Relaxed structures: Y2Co3RuGe4

Superlattices of Y2Co3RuGe4 and Y2Co3RuSi4 were built with (100) interfaces. Each has n planes of Ge and then n of Si, and n was varied. Each stands free: its atoms and lattice relaxed, so the two kinds of layer share one in-plane lattice. The two pure crystals are given unstrained, in the same structure.

Y2Co3RuGe4 (P-4m2), spin-polarized, relaxed in PBEsol:
{"group": "P-4m2", "cell": {"a": 4.0, "c": 9.905}, "sites": [["Co", "1a", 0, 0, 0], ["Co", "1b", 0.5, 0.5, 0], ["Co", "1c", 0.5, 0.5, 0.5], ["Ge", "2g", 0, 0.5, 0.6266], ["Ge", "2g", 0, 0.5, 0.8835], ["Ru", "1d", 0, 0, 0.5], ["Y", "2g", 0, 0.5, 0.245]]}

Y2Co3RuSi2Ge2 (Pmm2), 1 + 1 superlattice, spin-polarized, relaxed in r2SCAN (doubtful):
{"group": "Pmm2", "cell": {"a": 3.998, "b": 4.014, "c": 9.743}, "sites": [["Co", "1a", 0, 0, 0.9939], ["Co", "1d", 0.5, 0.5, 0.5079], ["Co", "1d", 0.5, 0.5, 0.993], ["Ge", "1b", 0, 0.5, 0.1125], ["Ge", "1b", 0, 0.5, 0.3773], ["Ru", "1a", 0, 0, 0.5068], ["Si", "1c", 0.5, 0, 0.6251], ["Si", "1c", 0.5, 0, 0.884], ["Y", "1b", 0, 0.5, 0.7566], ["Y", "1c", 0.5, 0, 0.2428]]}

Y2Co3RuSi2Ge2 (Pm), 2 + 2 superlattice, spin-polarized, relaxed in r2SCAN (doubtful):
{"group": "Pm", "cell": {"a": 8.033, "b": 4.007, "c": 9.72, "beta": 90.1}, "sites": [["Co", "1a", 0.5097, 0, 0.9949], ["Co", "1a", 0.9934, 0, 0.0042], ["Co", "1b", 0.2403, 0.5, 0.0052], ["Co", "1b", 0.2464, 0.5, 0.496], ["Co", "1b", 0.753, 0.5, 0.5034], ["Co", "1b", 0.7566, 0.5, 0.9957], ["Ge", "1a", 0.2487, 0, 0.6248], ["Ge", "1a", 0.2492, 0, 0.8881], ["Ge", "1b", 0.5008, 0.5, 0.1117], ["Ge", "1b", 0.5011, 0.5, 0.3746], ["Ru", "1a", 0.5043, 0, 0.5039], ["Ru", "1a", 0.9965, 0, 0.4969], ["Si", "1a", 0.7524, 0, 0.6226], ["Si", "1a", 0.7536, 0, 0.8841], ["Si", "1b", 0.9964, 0.5, 0.1161], ["Si", "1b", 0.9977, 0.5, 0.3778], ["Y", "1a", 0.2456, 0, 0.2435], ["Y", "1a", 0.7532, 0, 0.2428], ["Y", "1b", 0.5044, 0.5, 0.757], ["Y", "1b", 0.9967, 0.5, 0.7568]]}

Y2Co3RuSi4 (P-4m2), spin-polarized, relaxed in r2SCAN (doubtful):
{"group": "P-4m2", "cell": {"a": 3.971, "c": 9.576}, "sites": [["Co", "1a", 0, 0, 0], ["Co", "1b", 0.5, 0.5, 0], ["Co", "1c", 0.5, 0.5, 0.5], ["Ru", "1d", 0, 0, 0.5], ["Si", "2g", 0, 0.5, 0.6229], ["Si", "2g", 0, 0.5, 0.8862], ["Y", "2g", 0, 0.5, 0.2435]]}
